Relaxed structures from a DFT study of N on O's site in amorphous In-Ga-Zn oxide (In:Ga:Zn = 1:3:2)

They can include metastable forms and reference structures, such as a clean host or a free molecule. Learned potentials proposed many of the starting structures, and made any amorphous part.

A periodic cell (Ga36In12NO95Zn24, charge +1), relaxed in r2SCAN:
168
Lattice="12.9295 0 0 0 12.9295 0 0 0 12.9295" pbc="T T T"
Ga 1.035 7.757 0.121
O 1.775 11.455 0.065
Ga 4.046 6.729 0.223
O 6.757 1.874 0.422
O 2.085 2.054 0.481
Ga 3.888 1.958 0.601
O 5.634 7.581 0.561
O 4.652 10.432 0.74
O 4.238 0.158 0.915
In 8.286 3.394 0.917
O 0.437 6.239 0.935
O 6.247 4.955 1.053
Ga 7.3 6.558 1.114
In 11.307 6.104 1.348
Ga 11.029 9.732 1.391
O 10.315 12.57 1.619
O 0.302 0.604 1.697
O 1.409 8.798 1.665
Ga 1.298 10.666 1.657
O 7.254 12.115 1.659
O 8.794 5.148 1.926
N 3.413 6.031 1.899
Ga 6.839 0.971 2.032
O 12.402 10.828 2.037
O 4.327 2.988 2.08
O 10.829 7.982 2.099
O 9.329 9.97 2.132
Ga 1.324 2.048 2.166
Ga 4.841 4.738 2.245
Zn 1.498 5.267 2.274
Ga 8.907 11.693 2.43
In 4.913 11.631 2.48
O 8.283 1.987 2.558
O 7.441 7.647 2.602
Ga 11.899 12.706 2.612
O 0.651 3.615 2.719
O 3.734 7.236 2.794
O 2.625 11.373 2.793
Ga 9.128 8.308 3.097
O 11.281 5.16 3.188
Ga 2.046 7.967 3.204
O 5.617 0.565 3.403
O 2.304 1.367 3.638
Zn 5.739 7.312 3.58
O 11.219 1.318 3.673
Ga 9.328 5.015 3.695
Zn 4.109 1.984 3.757
Zn 11.926 3.363 3.777
O 5.491 5.383 3.787
O 1.197 6.481 3.907
Ga 9.366 1.508 4.017
Ga 1.843 12.549 3.978
O 5.331 10.379 4.1
O 9.102 12.433 4.09
O 9.543 6.809 4.303
O 0.014 12.428 4.271
O 9.849 3.411 4.531
Zn 11.612 6.529 4.543
O 1.93 9.21 4.511
O 8.931 9.38 4.669
Zn 6.996 9.794 5.072
O 7.926 4.921 5.234
Zn 6.289 1.079 5.296
O 4.975 2.559 5.324
O 6.394 7.924 5.311
In 3.646 10.114 5.265
Ga 12.103 0.786 5.41
O 8.113 1.653 5.433
In 5.892 4.368 5.508
O 2.759 12.017 5.523
O 12.418 2.69 5.619
Ga 1.422 5.829 5.647
Zn 8.028 6.861 5.621
O 11.706 8.094 5.74
Zn 0.53 8.988 5.813
Ga 9.41 11.746 5.803
O 12.575 5.347 5.865
Ga 8.548 3.329 6.103
Ga 10.028 8.85 6.071
O 2.369 4.379 6.184
O 7.639 11.25 6.23
O 10.563 0.229 6.267
O 0.563 0.63 6.767
In 1.326 2.62 6.773
O 1.279 7.296 6.843
O 10.415 10.495 6.763
Ga 11.597 3.947 6.851
O 5.041 5.588 6.927
Zn 5.207 7.561 6.862
O 3.882 8.934 6.889
Ga 1.508 12.001 6.923
O 0.509 10.493 7.01
O 5.889 0.499 7.14
O 8.981 7.731 7.086
O 9.913 3.043 7.348
O 7.059 3.543 7.39
Zn 3.795 4.153 7.522
O 10.673 5.458 7.471
In 12.217 6.803 7.614
Zn 4.012 0.584 7.694
Ga 6.994 12.031 7.739
Zn 9.906 1.172 7.804
O 3.059 2.295 7.899
Zn 2.466 8.276 8.049
O 12.892 3.449 8.178
O 2.743 12.137 8.267
In 11.824 10.487 8.384
Zn 6.428 2.043 8.466
Zn 6.304 5.317 8.539
O 6.303 7.566 8.451
O 8.476 12.823 8.483
Zn 9.456 4.58 8.607
Ga 8.179 7.594 8.72
O 12.072 8.48 8.815
O 5.929 11.092 8.911
O 4.779 4.283 9.3
O 8.097 5.795 9.309
O 3.254 7.049 9.493
Zn 6.17 9.216 9.549
O 10.694 0.923 9.553
O 4.783 0.971 9.557
O 2.246 9.511 9.595
O 12.751 6.017 9.651
Ga 0.364 4.283 9.795
O 8.094 9.022 9.834
Ga 2.031 11.357 9.806
O 0.194 11.607 9.785
O 10.485 10.891 9.938
Ga 9.506 12.429 9.988
In 3.162 2.249 10.144
O 2.188 4.15 10.097
Ga 5.058 12.14 10.117
In 12.641 0.914 10.182
O 7.178 1.93 10.227
Ga 3.567 5.399 10.17
O 9.995 3.938 10.339
Ga 12.033 7.57 10.458
O 1.708 0.862 10.699
O 10.223 7.382 10.669
Ga 3.274 8.48 10.688
Zn 8.749 2.576 10.941
O 3.506 11.597 10.936
O 12.654 3.016 11.014
O 4.969 9.09 11.058
In 9.094 5.718 11.322
Zn 11.843 11.044 11.428
Ga 6.136 1.413 11.624
In 9.099 8.935 11.657
O 5.941 12.518 11.685
O 8.919 12.773 11.681
Ga 11.131 3.552 11.802
O 4.318 5.46 11.849
O 12.923 8.439 11.769
O 4.594 2.515 11.88
O 7.734 4.152 11.925
O 12.11 12.924 12.024
Zn 5.832 4.325 12.082
O 2.762 7.789 12.339
O 7.438 9.908 12.53
O 10.812 5.16 12.575
O 10.708 9.955 12.553
Zn 7.534 11.791 12.568
Zn 1.02 0.414 12.736
O 9.928 2.412 12.674
O 8.369 7.116 12.674
Ga 5.77 9.249 12.74
Zn 10.394 0.481 12.823
Ga 3.607 11.684 12.77

A periodic cell (Ga36In12NO95Zn24, charge +1), relaxed in HSE06:
168
Lattice="12.9295 0 0 0 12.9295 0 0 0 12.9295" pbc="T T T"
Ga 1.058 7.759 0.116
O 1.785 11.457 0.077
Ga 4.057 6.722 0.226
O 6.753 1.875 0.426
O 2.082 2.049 0.493
Ga 3.88 1.957 0.603
O 5.627 7.592 0.571
O 4.665 10.448 0.742
O 4.236 0.158 0.91
In 8.303 3.369 0.917
O 0.454 6.241 0.922
O 6.198 4.979 1.044
Ga 7.292 6.538 1.118
In 11.349 6.117 1.342
Ga 11.027 9.735 1.384
O 10.327 12.564 1.626
O 0.297 0.609 1.702
O 1.419 8.795 1.663
Ga 1.3 10.66 1.658
O 7.28 12.115 1.652
O 8.719 5.114 1.94
N 3.414 6.046 1.905
Ga 6.845 0.957 2.024
O 12.406 10.819 2.031
O 4.311 2.995 2.074
O 10.816 7.978 2.069
O 9.345 9.976 2.15
Ga 1.323 2.044 2.173
Ga 4.821 4.742 2.249
Zn 1.5 5.261 2.273
Ga 8.918 11.698 2.437
O 8.294 1.963 2.544
In 4.889 11.636 2.483
O 7.448 7.642 2.59
Ga 11.904 12.705 2.615
O 0.652 3.608 2.721
O 3.721 7.218 2.788
O 2.619 11.375 2.793
Ga 9.128 8.306 3.088
O 11.262 5.163 3.162
Ga 2.047 7.961 3.203
O 5.621 0.556 3.388
O 2.313 1.354 3.63
Zn 5.751 7.301 3.574
O 11.219 1.318 3.679
Zn 4.118 1.981 3.744
Ga 9.313 5.01 3.678
Zn 11.922 3.372 3.777
O 5.481 5.38 3.785
O 1.211 6.475 3.906
Ga 9.369 1.51 4.011
Ga 1.839 12.547 3.98
O 5.312 10.406 4.109
O 9.111 12.43 4.098
O 9.54 6.799 4.284
O 0.012 12.434 4.266
O 9.841 3.415 4.515
O 1.932 9.199 4.509
Zn 11.577 6.519 4.555
O 8.923 9.357 4.669
Zn 6.994 9.809 5.069
O 7.925 4.923 5.233
Zn 6.293 1.091 5.301
O 4.993 2.572 5.301
O 6.396 7.932 5.299
In 3.635 10.108 5.261
Ga 12.105 0.796 5.404
O 8.12 1.662 5.422
In 5.901 4.374 5.498
O 2.744 11.994 5.519
O 12.417 2.698 5.626
Ga 1.405 5.83 5.644
Zn 8.036 6.875 5.607
O 11.696 8.095 5.746
Zn 0.521 8.994 5.807
Ga 9.417 11.759 5.813
O 12.56 5.352 5.853
Ga 8.552 3.335 6.095
Ga 10.024 8.858 6.074
O 2.347 4.384 6.195
O 7.651 11.259 6.24
O 10.575 0.234 6.27
O 0.583 0.641 6.737
In 1.32 2.628 6.784
O 1.264 7.292 6.843
O 10.418 10.499 6.759
Ga 11.605 3.957 6.857
O 5.053 5.583 6.91
Zn 5.223 7.564 6.854
O 3.875 8.918 6.863
Ga 1.501 12.004 6.921
O 0.496 10.502 7.006
O 5.891 0.504 7.149
O 8.983 7.733 7.085
O 9.917 3.063 7.338
O 7.067 3.544 7.383
Zn 3.788 4.164 7.516
O 10.701 5.466 7.496
In 12.224 6.814 7.622
Zn 4.007 0.588 7.707
Ga 7.003 12.044 7.744
Zn 9.927 1.189 7.801
O 3.051 2.3 7.899
Zn 2.484 8.252 8.046
O 12.901 3.466 8.176
O 2.735 12.131 8.261
O 6.309 7.58 8.447
In 11.829 10.48 8.382
Zn 6.439 2.047 8.467
Zn 6.306 5.315 8.529
O 8.481 12.845 8.484
Zn 9.472 4.594 8.618
Ga 8.175 7.59 8.713
O 12.052 8.477 8.824
O 5.948 11.108 8.924
O 4.771 4.297 9.288
O 8.101 5.801 9.313
O 10.72 0.921 9.542
O 3.259 7.039 9.499
O 4.764 0.969 9.564
Zn 6.197 9.226 9.566
O 2.264 9.495 9.593
O 12.764 6.022 9.655
Ga 0.367 4.287 9.799
O 8.118 8.998 9.846
Ga 2.038 11.329 9.792
O 0.209 11.602 9.779
O 10.501 10.914 9.913
Ga 9.52 12.443 9.977
In 3.151 2.248 10.139
O 2.189 4.144 10.104
Ga 5.053 12.145 10.12
In 12.643 0.905 10.2
O 7.162 1.94 10.239
Ga 3.566 5.391 10.177
O 9.979 3.949 10.357
Ga 12.037 7.566 10.466
O 1.695 0.894 10.705
O 10.24 7.363 10.725
Ga 3.291 8.468 10.687
O 3.5 11.601 10.933
Zn 8.727 2.593 10.96
O 12.634 3.029 11.008
O 4.976 9.092 11.061
In 9.087 5.713 11.337
Zn 11.829 11.04 11.419
Ga 6.124 1.412 11.631
In 9.09 8.905 11.679
O 5.94 12.522 11.681
O 8.93 12.761 11.668
Ga 11.12 3.556 11.809
O 4.317 5.463 11.846
O 0.002 8.426 11.774
O 4.585 2.509 11.883
O 7.732 4.153 11.952
O 12.11 12.915 12.023
Zn 5.82 4.311 12.104
O 2.777 7.786 12.336
O 7.436 9.901 12.518
O 10.696 9.942 12.548
O 10.777 5.134 12.625
Zn 7.536 11.786 12.558
Zn 1.019 0.409 12.747
O 9.926 2.405 12.672
O 8.339 7.101 12.667
Ga 5.769 9.249 12.746
Zn 10.391 0.472 12.824
Ga 3.609 11.684 12.767

A periodic cell (Ga36In12NO95Zn24, net moment 1 μB), relaxed in r2SCAN:
168
Lattice="12.9295 0 0 0 12.9295 0 0 0 12.9295" pbc="T T T"
Ga 4.01 6.649 0.113
Ga 1.011 7.762 0.108
O 1.767 11.443 0.104
O 6.814 1.861 0.415
O 2.117 2.056 0.545
Ga 3.915 1.933 0.628
O 5.526 7.545 0.651
O 4.664 10.428 0.756
O 4.263 0.136 0.924
In 8.326 3.388 0.89
O 0.334 6.261 0.894
O 6.266 4.914 1.015
Ga 7.257 6.541 1.143
In 11.231 6.118 1.354
Ga 11 9.749 1.418
N 3.242 5.56 1.465
O 1.478 8.758 1.633
O 10.312 12.566 1.649
O 0.279 0.622 1.697
Ga 1.315 10.615 1.701
O 7.249 12.15 1.687
O 8.778 5.15 1.926
O 12.406 10.814 2.032
Ga 6.834 1.023 2.058
O 4.503 2.874 2.111
Ga 4.8 4.686 2.127
O 10.77 7.995 2.108
Ga 1.32 2.03 2.212
Zn 1.421 5.226 2.175
O 9.299 9.996 2.158
In 4.983 11.635 2.494
Ga 8.892 11.718 2.472
O 8.304 2.015 2.572
O 7.422 7.657 2.603
Ga 11.905 12.697 2.625
O 0.601 3.588 2.727
O 2.659 11.376 2.783
Ga 9.092 8.326 3.117
O 11.264 5.171 3.194
Ga 2.135 8.043 3.258
O 5.642 0.614 3.438
Zn 5.642 7.551 3.541
O 3.915 8.342 3.468
O 5.261 5.571 3.63
O 2.304 1.346 3.682
O 11.213 1.313 3.7
Ga 9.307 5.003 3.688
Zn 4.109 1.958 3.8
Zn 11.906 3.363 3.799
O 1.478 6.414 3.829
Ga 9.367 1.519 4.045
Ga 1.865 12.501 4.011
O 9.103 12.445 4.134
O 5.449 10.649 4.23
O 9.503 6.792 4.307
O 0.018 12.423 4.263
O 1.592 9.374 4.409
O 9.843 3.43 4.559
Zn 11.511 6.501 4.611
O 8.937 9.384 4.694
In 3.608 9.916 4.959
Zn 6.997 9.844 5.115
O 7.861 4.908 5.18
Zn 6.28 1.107 5.317
O 4.992 2.655 5.34
In 5.809 4.522 5.28
O 6.433 7.957 5.329
Ga 12.123 0.765 5.426
O 8.11 1.663 5.453
O 2.785 11.908 5.506
O 12.427 2.668 5.633
Ga 1.46 5.813 5.587
Zn 8.001 6.872 5.612
O 12.602 5.329 5.8
O 11.649 8.061 5.788
Zn 0.413 9.035 5.803
Ga 9.431 11.759 5.847
Ga 8.505 3.343 6.125
Ga 9.995 8.853 6.12
O 2.379 4.343 6.154
O 10.589 0.231 6.312
O 7.693 11.246 6.312
O 0.613 0.589 6.742
In 1.338 2.593 6.77
Ga 11.619 3.942 6.84
O 1.27 7.278 6.79
Zn 5.19 7.597 6.831
O 3.839 8.931 6.751
O 10.438 10.492 6.785
O 5.081 5.586 6.866
Ga 1.564 11.94 6.901
O 8.964 7.703 7.104
O 0.508 10.477 7.078
O 5.902 0.528 7.164
O 9.931 3.053 7.331
Zn 3.882 4.044 7.384
O 7.143 3.562 7.473
O 10.714 5.463 7.456
In 12.268 6.793 7.621
Zn 4.023 0.533 7.716
Zn 9.917 1.196 7.836
Ga 7.003 12.054 7.776
O 3.07 2.247 7.883
Zn 2.481 8.305 7.947
O 12.923 3.473 8.171
O 2.739 12.126 8.296
Zn 6.345 5.247 8.446
O 6.261 7.592 8.445
In 11.833 10.488 8.42
Zn 6.428 2.065 8.486
O 8.493 12.842 8.519
Zn 9.46 4.597 8.58
Ga 8.122 7.599 8.715
O 12.039 8.466 8.823
O 5.937 11.104 8.944
O 4.795 4.2 9.192
O 8.095 5.804 9.3
O 3.257 7.025 9.38
O 10.707 0.925 9.589
O 4.778 0.957 9.582
Zn 6.154 9.221 9.574
O 2.26 9.475 9.552
O 12.764 6.022 9.678
Ga 0.392 4.287 9.799
Ga 2.042 11.303 9.809
O 0.214 11.586 9.843
O 8.084 9.006 9.86
Ga 3.622 5.378 10.03
O 10.5 10.889 9.963
Ga 9.517 12.422 10.019
In 3.176 2.251 10.138
O 2.217 4.153 10.108
In 12.656 0.889 10.228
O 7.187 1.904 10.238
Ga 5.045 12.134 10.151
O 10.011 3.947 10.312
Ga 12.034 7.585 10.472
Ga 3.268 8.409 10.626
O 1.718 0.893 10.757
O 10.242 7.378 10.764
Zn 8.769 2.573 10.902
O 12.665 3.026 11.017
O 3.499 11.563 10.962
O 4.948 9.024 11.075
In 9.073 5.715 11.313
Zn 11.868 10.994 11.466
Ga 6.154 1.401 11.643
O 4.484 5.545 11.646
In 9.065 8.917 11.697
O 5.946 12.51 11.704
O 8.917 12.718 11.713
Ga 11.129 3.549 11.786
O 12.923 8.508 11.756
O 4.614 2.518 11.902
O 7.764 4.121 11.897
Zn 5.867 4.308 12.037
O 12.115 12.892 12.054
O 2.709 7.697 12.249
O 9.94 2.379 12.641
O 10.725 5.105 12.621
O 7.39 9.871 12.565
O 10.668 9.955 12.581
Zn 7.514 11.759 12.606
O 8.28 7.093 12.661
Zn 1.033 0.401 12.772
Zn 10.393 0.451 12.836
Ga 5.722 9.195 12.773
Ga 3.593 11.659 12.805

A periodic cell (Ga36In12NO95Zn24, net moment 1 μB), relaxed in HSE06:
168
Lattice="12.9295 0 0 0 12.9295 0 0 0 12.9295" pbc="T T T"
Ga 4.023 6.65 0.104
Ga 1.031 7.761 0.104
O 1.773 11.443 0.112
O 6.806 1.866 0.424
Ga 3.904 1.928 0.629
O 2.11 2.042 0.553
O 5.52 7.557 0.651
O 4.676 10.442 0.755
O 4.26 0.134 0.92
In 8.341 3.367 0.892
O 0.343 6.262 0.881
O 6.22 4.938 1.004
Ga 7.25 6.526 1.147
In 11.263 6.133 1.345
Ga 10.997 9.751 1.411
N 3.232 5.573 1.456
O 1.484 8.753 1.633
O 0.267 0.627 1.701
Ga 1.315 10.608 1.699
O 7.268 12.147 1.684
O 10.322 12.56 1.656
O 8.705 5.116 1.942
O 12.408 10.804 2.026
Ga 6.844 1.007 2.053
O 4.471 2.888 2.102
Ga 4.781 4.692 2.127
O 10.754 7.991 2.08
Ga 1.317 2.022 2.217
Zn 1.407 5.223 2.181
O 9.313 10.001 2.174
In 4.964 11.638 2.495
Ga 8.901 11.721 2.479
O 8.319 1.99 2.559
O 7.423 7.657 2.592
Ga 11.909 12.693 2.63
O 0.6 3.578 2.73
O 2.651 11.378 2.778
Ga 9.088 8.324 3.108
O 11.245 5.177 3.168
Ga 2.139 8.043 3.26
O 5.646 0.61 3.424
Zn 5.639 7.552 3.538
O 3.912 8.349 3.47
O 5.253 5.57 3.625
O 2.312 1.331 3.67
O 11.214 1.31 3.71
Ga 9.295 5 3.674
Zn 4.116 1.957 3.786
Zn 11.902 3.372 3.801
O 1.495 6.413 3.833
Ga 9.372 1.52 4.04
Ga 1.864 12.496 4.011
O 9.11 12.442 4.14
O 5.432 10.655 4.223
O 9.497 6.784 4.291
O 0.018 12.425 4.258
O 1.594 9.364 4.414
O 9.837 3.435 4.542
Zn 11.486 6.494 4.617
O 8.93 9.366 4.692
In 3.606 9.905 4.96
Zn 6.993 9.858 5.112
O 7.858 4.905 5.187
Zn 6.285 1.122 5.319
O 5.012 2.67 5.314
In 5.815 4.532 5.259
O 6.435 7.964 5.319
Ga 12.128 0.772 5.421
O 8.118 1.672 5.444
O 2.772 11.885 5.5
O 12.43 2.671 5.641
Ga 1.443 5.813 5.586
Zn 8.005 6.883 5.6
O 12.589 5.328 5.781
O 11.64 8.061 5.793
Zn 0.401 9.044 5.799
Ga 9.44 11.766 5.854
Ga 8.513 3.346 6.121
Ga 9.99 8.857 6.12
O 2.362 4.349 6.164
O 10.604 0.228 6.314
O 7.703 11.254 6.32
O 0.636 0.599 6.713
O 3.831 8.906 6.733
In 1.336 2.599 6.779
Ga 11.632 3.951 6.844
O 1.252 7.269 6.796
Zn 5.209 7.597 6.828
O 10.438 10.491 6.782
O 5.107 5.575 6.852
Ga 1.561 11.94 6.896
O 8.964 7.704 7.103
O 0.492 10.49 7.074
O 5.906 0.53 7.169
O 9.945 3.069 7.318
Zn 3.876 4.06 7.381
O 7.176 3.55 7.491
O 10.743 5.467 7.479
In 12.269 6.807 7.63
Zn 4.021 0.539 7.727
Zn 9.941 1.209 7.829
Ga 7.012 12.063 7.779
O 3.066 2.252 7.881
Zn 2.493 8.28 7.947
O 0.007 3.487 8.168
O 2.736 12.12 8.288
Zn 6.359 5.22 8.438
O 6.27 7.618 8.441
In 11.835 10.481 8.419
Zn 6.454 2.05 8.492
O 8.493 12.867 8.521
Zn 9.476 4.604 8.589
Ga 8.119 7.596 8.711
O 12.021 8.464 8.835
O 5.955 11.121 8.957
O 4.786 4.214 9.181
O 8.1 5.81 9.304
O 3.259 7.019 9.388
O 2.276 9.467 9.549
O 10.732 0.925 9.577
O 4.763 0.956 9.589
Zn 6.182 9.234 9.59
O 12.773 6.026 9.681
Ga 0.396 4.291 9.802
Ga 2.045 11.287 9.797
O 0.225 11.584 9.836
O 8.109 8.984 9.873
O 10.512 10.915 9.939
Ga 3.621 5.374 10.037
Ga 9.527 12.44 10.008
In 3.167 2.249 10.132
O 2.219 4.148 10.113
In 12.657 0.883 10.241
Ga 5.042 12.138 10.157
O 7.173 1.913 10.26
O 9.994 3.956 10.331
Ga 12.035 7.577 10.481
Ga 3.283 8.406 10.623
O 1.705 0.922 10.751
O 10.256 7.356 10.815
Zn 8.751 2.587 10.928
O 12.646 3.042 11.011
O 3.493 11.57 10.96
O 4.953 9.032 11.076
In 9.064 5.709 11.327
Zn 11.851 10.997 11.456
O 4.485 5.545 11.642
Ga 6.141 1.399 11.656
In 9.059 8.888 11.716
O 5.946 12.513 11.703
O 8.928 12.711 11.703
Ga 11.119 3.557 11.794
O 0.002 8.491 11.76
O 4.603 2.51 11.905
O 7.761 4.124 11.925
Zn 5.855 4.296 12.056
O 12.113 12.889 12.051
O 2.723 7.7 12.246
O 9.94 2.377 12.645
O 7.39 9.866 12.553
O 10.659 9.942 12.575
Zn 7.518 11.754 12.596
O 10.694 5.083 12.665
O 8.26 7.08 12.659
Zn 1.027 0.395 12.782
Zn 10.391 0.446 12.841
Ga 5.722 9.199 12.776
Ga 3.592 11.657 12.804

A periodic cell (Ga36In12NO95Zn24, charge -1), relaxed in r2SCAN:
168
Lattice="12.9295 0 0 0 12.9295 0 0 0 12.9295" pbc="T T T"
Ga 3.475 11.602 0.034
Zn 0.927 0.106 0.102
Ga 3.938 6.657 0.066
O 1.718 11.265 0.431
O 2.012 1.861 0.486
O 6.829 1.932 0.473
Ga 3.819 1.923 0.621
O 0.216 6.308 0.583
O 5.477 7.565 0.588
O 4.699 10.45 0.809
O 4.251 0.152 0.946
In 8.519 3.362 0.868
O 5.989 5.005 1.027
In 11.186 6.198 1.231
Ga 7.13 6.497 1.179
Ga 10.986 9.788 1.495
N 3.073 5.977 1.596
O 1.573 8.603 1.573
O 7.261 12.173 1.722
O 10.344 12.466 1.706
O 0.135 0.681 1.781
Zn 1.276 5.221 1.927
O 8.492 5.072 2.046
Ga 6.911 1.062 2.077
O 4.16 3.046 2.069
Ga 4.514 4.873 2.147
O 10.75 8 2.132
Ga 1.278 2.043 2.182
O 9.245 9.977 2.174
Ga 1.359 10.333 2.223
O 12.403 10.741 2.224
O 8.441 1.968 2.546
In 5.049 11.703 2.518
Ga 8.88 11.7 2.536
O 0.512 3.613 2.591
O 7.382 7.667 2.596
Ga 11.906 12.624 2.746
Ga 2.542 7.48 2.789
O 2.821 11.456 2.888
O 11.209 5.202 3.075
Ga 9.048 8.31 3.128
O 5.665 0.741 3.425
O 3.967 8.346 3.463
Zn 5.689 7.58 3.603
O 2.287 1.438 3.676
Ga 9.295 5.006 3.689
O 5.18 5.619 3.67
O 11.218 1.259 3.784
Zn 4.108 2.083 3.763
Zn 11.899 3.406 3.789
O 1.358 6.428 3.786
Ga 9.397 1.518 4.086
O 1.519 9.552 4.071
Ga 1.944 12.595 4.059
O 5.466 10.67 4.243
O 9.088 12.435 4.192
O 9.493 6.789 4.306
O 0.097 12.441 4.337
Zn 11.565 6.547 4.463
O 9.896 3.455 4.57
O 8.912 9.374 4.703
In 3.52 9.936 4.799
In 5.837 4.577 5.247
Zn 6.977 9.862 5.16
Zn 6.268 1.162 5.334
O 4.997 2.716 5.338
O 7.891 4.902 5.26
O 8.111 1.699 5.446
O 6.467 7.952 5.381
Ga 12.149 0.773 5.482
Ga 1.439 5.834 5.521
Zn 0.442 9.075 5.519
O 12.476 2.679 5.62
O 2.833 11.979 5.552
O 12.567 5.344 5.737
Zn 8.037 6.879 5.654
O 11.671 8.089 5.684
Ga 9.434 11.78 5.913
Ga 10.023 8.86 6.087
Ga 8.533 3.34 6.177
O 2.365 4.387 6.158
O 10.603 0.245 6.372
O 7.716 11.222 6.394
O 3.782 8.923 6.592
O 1.249 7.338 6.693
O 0.613 0.582 6.821
In 1.36 2.599 6.793
Ga 11.643 3.967 6.815
O 10.487 10.494 6.755
O 5.171 5.591 6.904
Zn 5.166 7.638 6.858
Ga 1.58 11.919 6.91
O 0.571 10.4 6.991
O 9.035 7.706 7.123
O 5.938 0.533 7.168
O 9.982 3.048 7.349
Zn 3.912 4.057 7.324
O 10.747 5.467 7.493
In 12.278 6.833 7.535
O 7.221 3.5 7.572
Zn 4.044 0.495 7.696
O 3.135 2.246 7.808
Zn 2.437 8.415 7.849
Ga 7.027 12.075 7.837
Zn 9.978 1.206 7.922
O 0.007 3.509 8.157
O 2.808 12.071 8.268
O 6.29 7.755 8.423
In 11.903 10.469 8.367
Zn 6.411 2.025 8.548
Zn 6.391 5.135 8.457
Zn 9.5 4.598 8.61
O 8.553 12.823 8.563
Ga 8.117 7.61 8.692
O 11.902 8.435 8.79
O 5.981 11.157 9.046
O 4.781 4.164 9.177
O 8.098 5.815 9.304
O 3.324 7.048 9.26
O 2.317 9.53 9.486
O 4.786 0.936 9.576
Zn 6.271 9.291 9.65
O 10.741 0.916 9.681
O 12.809 6.061 9.656
Ga 0.394 4.309 9.792
Ga 2.091 11.374 9.819
O 0.256 11.552 9.79
O 10.595 10.841 9.946
Ga 3.627 5.407 9.978
O 8.191 8.911 9.957
In 3.212 2.285 10.072
O 2.222 4.174 10.063
Ga 9.593 12.35 10.052
In 12.709 0.829 10.289
O 7.181 1.879 10.294
Ga 5.026 12.145 10.259
O 9.994 3.954 10.362
Ga 12.046 7.593 10.443
O 1.787 0.851 10.501
Ga 3.333 8.43 10.513
Zn 8.789 2.505 10.91
O 12.677 3.057 11.034
O 10.389 7.246 11.126
O 4.965 9.095 11.057
O 3.463 11.585 11.087
In 9 5.666 11.359
Zn 12.007 10.751 11.442
O 4.447 5.544 11.61
O 0.022 8.711 11.602
Ga 6.159 1.427 11.728
O 8.967 12.604 11.739
Ga 11.123 3.483 11.813
In 9.083 8.84 11.838
O 5.983 12.541 11.763
O 4.587 2.508 11.924
O 7.713 4.089 11.955
Zn 5.8 4.288 12.133
O 2.681 7.697 12.082
O 12.177 12.717 12.063
O 9.97 2.209 12.573
O 7.386 9.848 12.58
Zn 7.522 11.73 12.631
O 10.673 9.939 12.65
O 8.261 7.026 12.751
Ga 5.696 9.216 12.781
Zn 10.456 0.282 12.859
O 10.44 4.798 12.895
Ga 1.01 7.875 12.895
